Relaxed structures: amorphous SiO2/HfO2 with an oxide layer of 75% Sc and 25% W

Each slab has the added oxide between SiO2 below and HfO2 above. Learned potentials melted, quenched and relaxed it. DFT then relaxed only its middle, for up to 12 steps.

A slab (Hf24O111Sc6Si24W2), relaxed in r2SCAN:
167
Lattice="10.5 0 0 0 10.5 0 0 0 29" pbc="T T F"
O 7.79 6.24 5.165
O 4.939 6.402 5.217
O 10.41 6.859 5.156
O 6.233 4.165 5.39
O 9.533 4.225 5.496
O 2.525 7.428 5.54
O 0.733 9.463 5.527
O 2.498 0.951 5.705
Si 6.339 5.727 5.721
Si 9.263 5.832 5.748
O 10.414 1.648 5.812
O 7.831 2.153 5.787
O 5.089 1.95 5.949
Si 0.988 7.881 5.876
Si 1.001 0.464 6.153
Si 9.294 2.764 6.221
Si 6.422 2.822 6.258
Si 3.802 6.824 6.332
Si 3.625 1.691 6.617
O 2.949 3.075 7.104
O 6.349 5.993 7.327
O 4.55 7.909 7.297
O 3.467 5.588 7.366
O 9.305 6.053 7.372
O 0.857 7.606 7.478
O 1.061 4.887 7.715
O 0.977 0.293 7.759
O 9.174 3.035 7.845
O 6.599 3.22 7.845
O 7.126 8.416 7.802
O 3.947 0.714 7.85
Si 2.572 4.368 7.978
Si 5.906 7.375 8.032
Si 0.24 6.236 8.108
O 9.079 9.995 8.491
O 6.504 0.295 8.595
Si 7.905 3.385 8.822
Si 7.565 9.588 8.821
Si 0.026 10.467 9.002
Si 4.961 0.568 9.076
O 5.559 7.129 9.544
O 2.826 4.252 9.584
O 10.452 6.496 9.65
O 8.106 4.718 9.728
O 4.895 1.973 9.852
O 0.611 9.242 9.882
O 7.858 2.18 9.974
O 0.067 1.217 10.064
O 4.366 9.93 10.071
O 7.746 8.87 10.269
Sc 8.96 7.283 10.675
O 6.158 4.005 11.053
Si 3.178 4.616 11.132
Si 5.466 6.811 11.095
Si 5.231 2.731 11.211
O 4.248 5.807 11.266
Si 7.692 4.778 11.371
Si 1.001 8.955 11.409
O 2.545 8.499 11.487
Si 3.986 9.253 11.48
Si 7.797 2.028 11.585
O 6.91 6.28 11.583
Si 10.444 1.167 11.675
O 3.827 3.248 11.824
O 9.084 5.614 11.914
O 5.142 8.203 11.865
O 8.861 0.889 12.049
O 10.449 7.904 12.002
O 6.217 1.615 12.072
O 2.019 5.129 12.099
O 0.932 10.435 12.216
O 8.139 3.434 12.293
O 0.38 2.529 12.39
O 3.904 10.328 12.701
Sc 0.341 5.91 12.765
Sc 5.643 0.315 13.887
Si 0.513 2.851 14.01
O 4.377 6.758 14.083
Hf 2.42 0.111 14.234
O 0.792 4.412 14.243
O 1.284 6.903 14.233
Sc 2.726 5.391 14.44
O 1.678 1.865 14.478
O 9.63 2.478 14.768
O 5.821 9.007 14.808
O 4.173 1.016 14.94
O 0.857 9.617 14.881
O 6.68 1.611 15.04
O 3.683 3.893 15.155
W 4.735 7.733 15.497
O 3.212 8.956 15.454
Hf 1.386 8.01 15.858
Hf 8.13 2.633 15.952
Hf 4.932 2.667 15.953
O 6.611 3.945 16.121
O 3.023 6.557 16.306
O 5.87 6.632 16.375
O 10.407 6.425 16.755
O 5.145 1.423 17.581
O 8.176 1.43 17.56
O 0.839 1.639 17.61
O 8.734 4.032 17.563
O 0.813 9.03 17.605
O 5.084 9.015 17.638
O 4.63 3.893 17.716
Hf 6.449 5.19 17.811
O 8.229 9.391 17.849
Sc 10.064 0.252 18.047
O 1.115 4.51 18.036
Sc 3.191 5.324 18.122
W 9.987 5.407 18.15
Hf 6.49 10.479 18.152
O 8.055 6.345 18.399
O 5.084 6.249 18.821
O 2.704 7.03 18.99
Hf 1.268 2.646 19.249
Hf 4.656 2.561 19.342
Hf 4.536 8.1 19.312
Hf 8.405 8.117 19.343
O 2.964 1.628 19.431
Hf 8.273 2.653 19.402
O 10.264 6.819 19.364
Hf 1.317 8.35 19.396
O 6.62 4.029 19.587
O 6.569 1.365 19.663
O 9.937 1.56 19.663
O 3.047 4.125 19.796
O 9.831 4.185 19.813
O 6.503 9.065 19.785
O 9.978 9.369 19.838
O 2.995 9.373 19.866
O 1.241 2.922 21.472
O 4.739 2.921 21.472
O 8.239 2.922 21.473
O 1.237 8.172 21.473
O 4.74 8.172 21.475
O 8.239 8.172 21.475
O 1.241 0.197 21.668
O 4.742 0.196 21.667
O 8.239 0.196 21.672
O 1.243 5.447 21.665
O 4.739 5.447 21.668
O 8.24 5.445 21.671
Hf 2.99 4.333 21.957
Hf 6.489 4.333 21.956
Hf 9.991 4.333 21.956
Hf 2.99 9.584 21.957
Hf 6.49 9.583 21.961
Hf 9.99 9.582 21.959
Hf 1.241 1.669 23.055
Hf 4.741 1.668 23.055
Hf 8.24 1.668 23.057
Hf 1.242 6.917 23.055
Hf 4.74 6.918 23.057
Hf 8.241 6.918 23.057
O 2.99 2.961 23.428
O 6.486 2.96 23.427
O 9.991 2.959 23.426
O 2.986 8.211 23.427
O 6.489 8.21 23.433
O 9.99 8.207 23.43
O 2.991 0.521 23.481
O 6.489 0.52 23.486
O 9.991 0.52 23.482
O 2.991 5.77 23.484
O 6.488 5.771 23.481
O 9.993 5.768 23.481

A slab (Hf24O111Sc6Si24W2), relaxed in r2SCAN:
167
Lattice="10.5 0 0 0 10.5 0 0 0 29" pbc="T T F"
O 7.074 5.351 5.101
O 8.519 3.264 5.172
O 4.987 6.878 5.261
O 9.658 9.838 5.292
O 0.181 1.954 5.44
O 5.812 2.971 5.539
O 0.359 4.674 5.453
O 2.232 6.563 5.531
O 10.15 7.222 5.464
O 7.643 7.976 5.542
O 3.707 4.437 5.576
Si 7.146 3.866 5.769
Si 6.57 6.749 5.751
Si 9.993 3.36 5.863
Si 3.713 6.039 5.924
Si 0.732 6.16 6.032
Si 9.18 8.419 5.968
Si 0.029 0.477 6.092
O 3.584 1.677 6.184
Si 4.358 3.107 6.273
O 1.559 10.446 6.3
Si 2.772 0.63 7.142
O 6.54 6.491 7.34
O 7.267 3.893 7.394
O 9.779 0.637 7.536
O 9.819 3.483 7.475
O 3.912 6.239 7.528
O 9.44 8.628 7.587
O 0.684 6.24 7.662
O 3.672 9.899 7.744
O 4.418 3.445 7.843
Si 8.556 4.02 8.349
O 2.139 1.494 8.371
Si 5.299 6.483 8.351
Si 9.726 9.904 8.613
O 8.817 5.601 8.672
O 5.233 7.981 8.943
Si 10.387 5.912 9.023
Si 4.417 9.355 9.102
O 0.698 9.931 9.275
Si 4.953 3.714 9.388
O 5.503 5.255 9.392
O 5.391 0.066 9.478
O 8.626 0.073 9.588
Si 1.325 0.897 9.635
O 6.03 2.539 9.789
O 8.607 3.29 9.782
O 0.423 4.588 9.808
O 0.091 7.107 10.053
O 0.313 1.993 10.195
O 3.447 9.037 10.362
Si 10.053 3.424 10.525
Si 5.814 1.131 10.604
O 3.921 3.672 10.674
O 2.041 0.553 11.067
O 9.069 8.814 11.103
Si 8.486 10.332 11.204
Si 10.357 7.901 11.423
O 6.978 0.398 11.466
Si 2.536 9.559 11.569
O 4.651 1.419 11.693
O 1.243 8.647 11.743
Si 3.883 2.809 12.084
O 10.034 3.405 12.098
O 9.308 0.641 12.336
Sc 0.546 1.74 12.499
O 2.364 2.666 12.584
O 9.987 7.105 12.762
O 3.187 9.74 13.033
O 4.457 3.287 13.549
O 8.088 8.962 13.476
O 7.689 6.406 13.71
Si 8.816 7.574 13.802
O 0.81 10.43 13.955
Sc 8.236 0.18 14.317
O 7.026 3.96 14.293
O 0.753 2.577 14.36
W 2.33 10.019 14.743
Sc 2.733 3.045 14.762
O 9.431 4.694 14.839
Si 7.814 5.225 14.776
O 6.663 1.078 15.088
O 3.156 1.05 15.179
Sc 5.772 2.844 15.172
O 3.007 8.34 15.215
O 9.415 7.566 15.302
O 9.19 1.759 15.588
W 10.183 3.276 15.659
O 4.077 3.744 16.211
O 8.137 9.733 16.238
O 7.532 5.782 16.289
O 1.298 3.735 16.413
O 1.355 9.718 16.457
Sc 7.633 1.06 16.974
O 6.827 3.03 16.982
O 0.933 6.335 17.016
Hf 2.202 7.744 16.977
Hf 8.394 7.913 16.985
O 9.535 3.7 17.441
Hf 7.667 4.503 18.02
Hf 4.043 4.575 18.008
O 3.495 6.571 17.954
O 9.464 0.898 18.208
O 6.683 8.003 18.215
O 2.026 1.274 18.279
O 9.091 6.087 18.301
O 6.224 0.647 18.358
Hf 0.478 4.955 18.363
Hf 0.698 10.26 18.371
O 5.885 5.226 18.479
O 9.668 8.614 18.465
O 1.923 8.633 18.802
O 2.285 4.258 18.889
O 4.273 2.973 19.378
O 7.702 3.052 19.564
Hf 6.216 9.575 19.673
Hf 2.201 2.375 19.814
O 0.302 3.215 19.818
Hf 9.326 1.847 19.937
Hf 5.903 1.979 19.888
Hf 6.017 6.723 19.878
Hf 9.249 7.247 19.969
Sc 2.92 7.278 19.975
O 4.679 8.303 19.985
O 0.621 6.175 20.109
O 0.621 0.567 20.34
O 4.663 0.45 20.412
O 7.78 5.748 20.375
O 4.253 5.763 20.414
O 7.637 0.563 20.454
O 7.578 8.323 20.488
O 6.004 1.747 22.02
O 2.499 1.75 22.02
O 9.502 1.75 22.023
O 2.499 7.001 22.022
O 6.004 6.998 22.017
O 9.505 6.998 22.017
O 2.502 4.472 22.217
O 6.002 4.47 22.21
O 9.503 4.47 22.219
O 2.501 9.723 22.219
O 6.003 9.719 22.213
O 9.501 9.721 22.214
Hf 0.75 0.337 22.506
Hf 4.253 0.335 22.502
Hf 7.752 0.337 22.504
Hf 0.753 5.587 22.506
Hf 4.252 5.586 22.501
Hf 7.753 5.585 22.5
Hf 2.502 2.999 23.606
Hf 6.002 2.999 23.603
Hf 9.502 2.999 23.609
Hf 2.501 8.249 23.607
Hf 6.003 8.248 23.603
Hf 9.501 8.248 23.603
O 0.752 1.704 23.981
O 4.252 1.703 23.975
O 7.752 1.704 23.979
O 0.752 4.147 24.033
O 4.253 4.145 24.028
O 7.748 4.147 24.03
O 0.75 6.954 23.98
O 4.254 6.952 23.976
O 7.753 6.954 23.973
O 0.749 9.397 24.031
O 4.253 9.394 24.03
O 7.751 9.396 24.03

A slab (Hf24O111Sc6Si24W2), relaxed in r2SCAN:
167
Lattice="10.5 0 0 0 10.5 0 0 0 29" pbc="T T F"
O 1.726 0.815 5.223
O 8.563 4.352 5.276
O 9.904 9.843 5.344
O 4.494 1.259 5.421
O 8.873 7.211 5.356
O 7.326 1.817 5.547
O 9.898 2.016 5.581
O 2.766 3.223 5.604
O 5.592 3.574 5.828
Si 0.227 0.651 5.885
Si 2.967 1.622 5.915
Si 8.208 5.837 5.932
O 6.58 5.995 5.885
Si 8.563 2.838 5.962
Si 5.797 2.002 6.089
O 1.761 5.754 6.109
Si 9.53 8.482 6.171
Si 2.728 4.519 6.557
Si 5.654 4.928 6.693
O 0.451 7.987 6.725
O 4.114 5.325 6.819
Si 1.43 6.865 7.26
O 8.553 8.902 7.385
O 0.432 0.506 7.5
O 2.876 1.287 7.509
O 8.64 5.703 7.503
O 8.455 3.114 7.576
O 5.712 1.647 7.66
O 2.737 7.598 7.89
O 2.188 3.916 7.973
O 6.353 4.644 8.14
Si 7.969 4.474 8.35
Si 1.719 0.686 8.484
O 0.811 6.047 8.512
O 6.681 10.021 8.803
Si 8.082 9.222 8.882
Si 5.98 1.015 9.1
O 2.16 9.8 9.107
Si 1.718 4.833 9.256
Si 2.769 8.358 9.318
O 1.186 1.558 9.663
O 7.805 7.805 9.655
O 8.521 4.562 9.829
O 4.308 8.4 9.826
O 4.605 0.727 9.89
O 9.088 10.033 9.921
O 6.731 2.16 10.01
O 2.916 5.538 10.136
O 1.121 3.878 10.42
O 1.918 7.777 10.611
Si 1.477 2.376 11.006
Si 7.472 7.624 11.216
Si 8.417 4.756 11.413
Si 2.574 6.499 11.419
Si 4.564 8.517 11.425
Si 4.233 0.95 11.474
O 2.995 1.987 11.504
Si 6.316 2.854 11.488
Si 8.884 10.056 11.509
O 7.39 6.079 11.646
O 5.418 4.161 11.683
O 6.162 8.423 11.674
O 9.765 5.272 12.041
O 8.652 8.519 12.03
O 3.979 9.911 12.007
O 0.492 1.919 12.134
O 7.787 3.422 12.059
O 3.97 7.122 12.073
O 5.545 1.587 12.192
O 8.521 0.766 12.35
O 1.69 5.868 12.587
Si 0.273 5.417 13.323
Sc 5.771 5.458 13.268
Sc 10.037 1.479 13.738
O 0.304 4.022 14.106
O 10.263 6.679 14.233
O 9.984 9.972 14.194
O 7.072 6.865 14.32
Sc 8.645 8.262 14.373
O 6.42 3.919 14.533
O 4.601 0.51 14.673
O 4.613 5.969 14.694
O 6.99 9.516 14.93
O 8.829 2.396 15.109
O 0.752 1.467 15.486
W 7.428 3.275 15.818
W 5.714 10.45 15.837
Hf 5.714 7.024 15.864
O 1.642 8.552 15.945
O 6.563 1.617 16.105
Sc 0.326 3.41 16.064
O 8.546 4.751 16.11
O 4.725 8.711 16.094
Hf 0.352 10.065 16.054
Sc 0.581 6.856 16.165
O 9.373 8.431 16.177
O 1.528 5.077 16.313
O 4.426 6.443 17.422
O 4.591 0.313 17.492
Sc 3.169 8.528 17.531
O 6.85 3.695 17.623
O 6.933 9.865 17.631
O 4.203 3.265 17.749
O 7.04 6.856 17.659
O 1.718 3.092 17.778
O 9.711 6.632 17.803
O 1.954 10.336 17.784
O 9.799 10.301 17.836
O 9.622 3.318 17.908
Hf 2.986 4.995 17.876
O 1.914 6.918 17.954
Hf 8.427 8.587 18.067
Hf 3.097 1.576 18.197
Hf 8.425 5.037 18.217
O 4.552 8.558 19.106
Hf 5.621 3.284 19.311
Hf 5.595 6.795 19.269
Hf 5.785 10.328 19.269
Hf 0.468 3.405 19.367
Hf 0.491 6.804 19.408
Hf 0.62 10.094 19.372
O 4.484 5.076 19.519
O 9.775 8.485 19.588
O 4.331 1.544 19.709
O 1.808 4.966 19.66
O 1.479 1.517 19.772
O 6.885 1.563 19.762
O 7.031 5.055 19.77
O 9.783 5.07 19.758
O 7.052 8.532 19.799
O 1.787 8.55 19.845
O 0.585 3.284 21.456
O 5.835 3.284 21.462
O 0.583 6.785 21.458
O 5.832 6.786 21.463
O 0.582 10.283 21.457
O 5.831 10.285 21.463
O 3.114 3.285 21.656
O 8.362 3.285 21.66
O 3.111 6.784 21.657
O 8.36 6.787 21.66
O 3.11 10.285 21.657
O 8.36 10.285 21.66
Hf 1.999 1.535 21.94
Hf 7.249 1.536 21.948
Hf 2.001 5.033 21.941
Hf 7.25 5.035 21.946
Hf 1.998 8.534 21.941
Hf 7.247 8.536 21.95
Hf 4.585 3.283 23.047
Hf 9.838 3.284 23.044
Hf 4.583 6.783 23.047
Hf 9.836 6.785 23.044
Hf 4.582 10.284 23.047
Hf 9.836 10.284 23.044
O 0.631 1.535 23.412
O 5.88 1.534 23.419
O 0.632 5.032 23.412
O 5.88 5.034 23.417
O 0.631 8.535 23.415
O 5.879 8.534 23.422
O 3.438 1.535 23.47
O 8.691 1.536 23.473
O 3.439 5.034 23.471
O 8.692 5.037 23.472
O 3.438 8.534 23.469
O 8.691 8.537 23.473

A slab (Hf24O111Sc6Si24W2), relaxed in r2SCAN:
167
Lattice="10.5 0 0 0 10.5 0 0 0 29" pbc="T T F"
O 9.453 1.031 5.195
O 2.692 1.472 5.208
O 0.976 9.902 5.187
O 3.265 4.152 5.43
O 9.105 8.671 5.394
O 3.424 9.337 5.38
O 4.354 6.725 5.453
O 8.498 3.562 5.577
Si 9.963 10.041 5.707
O 0.69 3.065 5.825
Si 2.359 10.477 5.802
O 5.934 4.643 5.865
O 8.193 6.123 5.921
Si 9.647 2.476 5.99
Si 2.338 2.895 5.958
Si 4.397 5.188 6.068
Si 4.208 8.184 6.2
Si 7.524 4.675 6.305
Si 8.807 7.499 6.527
O 5.645 8.907 6.479
O 9.979 10.101 7.329
O 2.252 0.192 7.434
O 10.143 7.243 7.39
O 2.799 2.696 7.514
O 9.347 2.107 7.553
O 3.961 5.355 7.636
O 3.351 7.867 7.553
O 7.769 8.031 7.634
O 7.481 0.161 7.681
Si 6.704 9.219 7.664
O 7.533 4.379 7.891
Si 9.003 0.622 8.11
Si 2.952 1.328 8.379
Si 3.072 6.487 8.389
O 1.5 6.109 8.522
O 4.458 0.77 8.643
Si 0.192 6.969 8.869
O 5.975 9.089 9.088
Si 7.064 4.194 9.435
O 6.017 2.966 9.505
O 9.296 0.531 9.664
O 0.658 8.28 9.708
Si 5.055 10.241 9.721
O 9.653 6.171 9.841
O 2.337 1.51 9.875
O 3.58 6.741 9.89
O 6.282 5.449 10.215
O 8.319 3.764 10.347
O 3.844 9.429 10.389
O 5.922 0.637 10.73
Si 5.756 2.241 10.94
Si 3.71 7.934 10.96
Si 9.565 0.468 11.247
Si 0.812 8.497 11.32
Si 2.794 1.912 11.408
O 4.262 2.619 11.379
Si 9.297 6.291 11.432
Si 6.282 6.359 11.562
O 5.163 7.561 11.644
O 0.396 10.053 11.59
O 9.623 2.06 11.746
O 7.806 6.923 11.652
O 2.315 8.051 11.8
O 8.35 10.236 11.946
O 6.84 2.723 12.049
O 1.764 2.974 12.007
Si 8.407 3.253 11.96
O 10.319 7.402 12.049
O 9.373 4.817 12.213
O 2.942 0.631 12.396
O 5.989 5.632 13.022
Sc 0.363 3.487 13.133
Sc 7.068 9.664 13.22
O 5.405 0.063 13.261
Si 3.879 0.248 13.686
O 8.661 3.049 13.736
O 1.517 5.173 13.729
O 6.752 7.882 14.252
O 3.33 9.337 14.328
O 0.438 1.916 14.48
O 3.684 1.408 14.806
W 5.624 6.292 14.771
O 3.866 6.458 14.838
O 8.236 10.457 14.874
Hf 9.084 1.711 15.127
W 1.768 5.298 15.465
Sc 2.112 1.988 15.653
O 5.929 4.74 15.661
O 2.986 4.047 15.832
O 0.342 4.247 15.823
O 1.281 7.166 15.8
Hf 2.457 8.825 15.964
O 1.517 0.076 16.144
Sc 7.2 8.964 16.108
O 5.833 10.378 16.212
O 5.924 7.283 16.349
O 9.558 1.982 17.148
O 9.012 8.555 17.387
O 3.728 8.389 17.465
O 6.949 2.163 17.587
O 1.608 2.12 17.745
Hf 5.818 3.917 17.659
O 1.591 5.566 17.702
O 9.549 5.507 17.776
Sc 0.403 0.366 17.884
Sc 0.248 3.817 17.926
O 6.892 5.598 17.927
O 1.23 8.933 17.929
Hf 5.615 0.559 17.981
Hf 0.057 7.219 17.991
O 4.446 2.424 18.194
O 6.491 9.026 18.168
O 4.402 5.256 18.259
Hf 5.465 7.154 18.322
O 3.955 0.107 19.084
O 9.293 0.222 19.182
Hf 8.225 1.997 19.208
Hf 2.841 1.907 19.309
Hf 2.772 5.631 19.335
Hf 2.784 8.942 19.274
Hf 8.168 8.988 19.289
Hf 8.258 5.457 19.352
O 9.413 3.621 19.45
O 9.347 7.306 19.613
O 1.544 0.31 19.732
O 6.811 0.453 19.735
O 6.81 3.741 19.668
O 1.867 3.78 19.736
O 1.458 7.198 19.734
O 4.003 7.33 19.733
O 6.842 7.206 19.845
O 2.74 2.021 21.429
O 7.99 2.02 21.43
O 2.74 5.515 21.427
O 7.989 5.517 21.431
O 2.738 9.02 21.424
O 7.987 9.018 21.429
O 0.212 2.023 21.625
O 5.462 2.016 21.618
O 0.21 5.519 21.623
O 5.461 5.513 21.623
O 0.21 9.02 21.625
O 5.46 9.014 21.621
Hf 1.326 0.271 21.911
Hf 6.577 0.266 21.911
Hf 1.329 3.771 21.913
Hf 6.579 3.765 21.911
Hf 1.324 7.269 21.908
Hf 6.575 7.265 21.912
Hf 3.994 2.014 23.012
Hf 9.242 2.02 23.016
Hf 3.991 5.512 23.012
Hf 9.242 5.517 23.015
Hf 3.988 9.014 23.009
Hf 9.239 9.018 23.015
O 2.696 0.266 23.384
O 5.138 0.265 23.434
O 7.945 0.268 23.387
O 10.387 0.27 23.436
O 2.699 3.769 23.388
O 5.141 3.761 23.437
O 7.948 3.768 23.388
O 10.39 3.771 23.441
O 2.694 7.27 23.38
O 5.135 7.263 23.436
O 7.944 7.271 23.387
O 10.386 7.267 23.437

A slab (Hf24O111Sc6Si24W2), relaxed in r2SCAN:
167
Lattice="10.5 0 0 0 10.5 0 0 0 29" pbc="T T F"
O 9.097 1.572 5.1
O 8.231 4.339 5.189
O 7.171 6.848 5.19
O 8.261 9.441 5.246
O 0.413 10.182 5.489
Si 9.341 0.075 5.751
O 3.192 10.084 5.841
Si 8.939 3.014 5.892
O 5.529 4.785 5.86
Si 7.1 5.345 5.87
Si 7.196 8.347 5.878
O 5.653 8.899 5.896
O 5.599 0.946 6.074
O 2.897 3.779 6.313
O 10.487 3.394 6.403
Si 4.717 10.113 6.461
Si 1.708 10.411 6.473
O 1.726 1.472 6.912
O 7.702 2.66 6.915
Si 4.393 4.19 6.919
Si 1.526 3.075 6.977
Si 6.295 1.896 7.213
O 9.164 0.213 7.369
O 7.541 5.536 7.43
O 7.702 8.119 7.407
O 5.116 2.912 7.615
O 1.435 9.415 7.729
O 4.487 10.1 8.07
O 4.138 5.215 8.152
O 6.744 0.899 8.404
Si 7.386 6.855 8.374
O 1.603 3.578 8.51
Si 8.28 0.438 8.689
O 5.848 6.997 8.873
O 1.742 7.224 9.069
Si 1.61 8.828 9.163
O 9.128 1.506 9.516
Si 4.872 5.844 9.464
O 8.42 6.744 9.629
Si 4.184 10.269 9.616
O 7.949 9.749 9.787
O 3.785 1.302 9.852
O 2.916 9.353 9.954
Si 1.129 3.759 10.06
O 0.336 9.232 10.056
O 10.042 3.656 10.325
O 5.766 4.799 10.313
O 3.803 6.466 10.496
Si 2.197 6.597 10.501
O 1.501 5.191 10.646
O 5.377 9.859 10.587
Si 8.99 2.499 10.776
O 7.413 2.925 10.874
O 2.009 2.771 10.988
Si 6.877 9.503 10.982
Si 8.318 7.098 11.223
Si 3.39 1.998 11.251
Si 6.08 3.67 11.43
O 6.948 7.94 11.372
Si 0.43 8.675 11.577
O 4.718 2.826 11.676
O 1.623 7.566 11.671
O 9.507 7.993 11.863
O 8.28 5.776 12.123
O 9.468 1.876 12.167
O 3.05 0.917 12.403
O 7.186 10.337 12.362
O 0.785 9.92 12.513
O 6.45 4.204 12.932
Si 1.879 0.271 13.32
Si 7.811 4.941 13.416
O 9.05 3.966 13.856
Hf 9.568 1.94 14.135
O 7.259 8.277 14.076
O 1.158 1.451 14.231
W 7.457 10.051 14.195
O 9.252 10.397 14.236
O 2.592 9.869 14.442
O 7.539 1.652 14.534
O 3.676 4.611 14.63
O 7.652 5.69 14.849
O 1.92 6.885 14.778
O 5.781 10.375 15.01
O 0.983 4.628 15.54
Sc 5.88 1.689 15.622
W 2.612 5.391 15.71
Sc 9.426 4.781 15.76
Sc 7.464 7.448 15.921
Sc 2.317 0.95 16.041
Hf 2.194 8.461 15.964
O 9.624 2.748 16.134
O 7.923 9.5 16.205
O 4.023 2.148 16.316
O 0.74 9.903 16.276
O 9.361 7.168 16.492
O 3.588 6.936 16.566
O 3.405 9.864 16.766
Hf 9.587 9.514 17.24
O 3.072 4.578 17.494
O 6.254 1.422 17.635
O 8.466 4.912 17.606
O 1.329 1.641 17.709
O 1.139 7.729 17.748
O 6.328 7.714 17.668
O 5.71 4.536 17.985
Sc 4.929 9.817 17.985
Hf 10.057 2.672 18.095
O 0.395 4.602 18.118
Hf 4.562 2.846 18.19
Sc 4.633 6.373 18.239
O 9.076 0.716 18.282
Hf 9.873 6.417 18.362
O 9.075 8.423 18.84
O 3.978 0.839 18.892
O 3.996 8.422 18.969
Hf 7.261 4.593 19.32
Hf 7.341 1.239 19.366
O 8.5 2.934 19.409
Hf 1.982 4.611 19.404
Hf 2.132 1.172 19.522
Hf 7.247 7.91 19.508
Hf 2.146 7.986 19.5
O 3.225 3.05 19.644
O 3.198 6.166 19.613
O 6.451 9.854 19.711
O 8.456 6.214 19.768
O 0.72 2.74 19.945
O 6.014 2.784 19.891
O 5.978 6.315 19.941
O 1.24 9.847 19.852
O 0.725 6.394 19.973
O 1.966 1.074 21.59
O 7.217 1.082 21.596
O 1.968 4.578 21.591
O 7.218 4.572 21.596
O 1.967 8.076 21.595
O 7.217 8.076 21.596
O 4.69 1.077 21.786
O 9.938 1.076 21.785
O 4.69 4.575 21.789
O 9.94 4.577 21.788
O 4.691 8.075 21.79
O 9.938 8.077 21.789
Hf 0.554 2.827 22.072
Hf 5.807 2.826 22.082
Hf 0.555 6.327 22.077
Hf 5.804 6.325 22.079
Hf 0.555 9.826 22.076
Hf 5.804 9.828 22.077
Hf 3.218 1.075 23.175
Hf 8.47 1.076 23.18
Hf 3.218 4.574 23.178
Hf 8.47 4.575 23.18
Hf 3.219 8.075 23.179
Hf 8.469 8.076 23.179
O 1.924 2.827 23.545
O 4.365 2.824 23.604
O 7.175 2.829 23.559
O 9.618 2.825 23.601
O 1.924 6.326 23.552
O 4.366 6.324 23.604
O 7.175 6.327 23.552
O 9.616 6.326 23.603
O 1.924 9.83 23.55
O 4.365 9.825 23.601
O 7.175 9.83 23.55
O 9.616 9.826 23.603
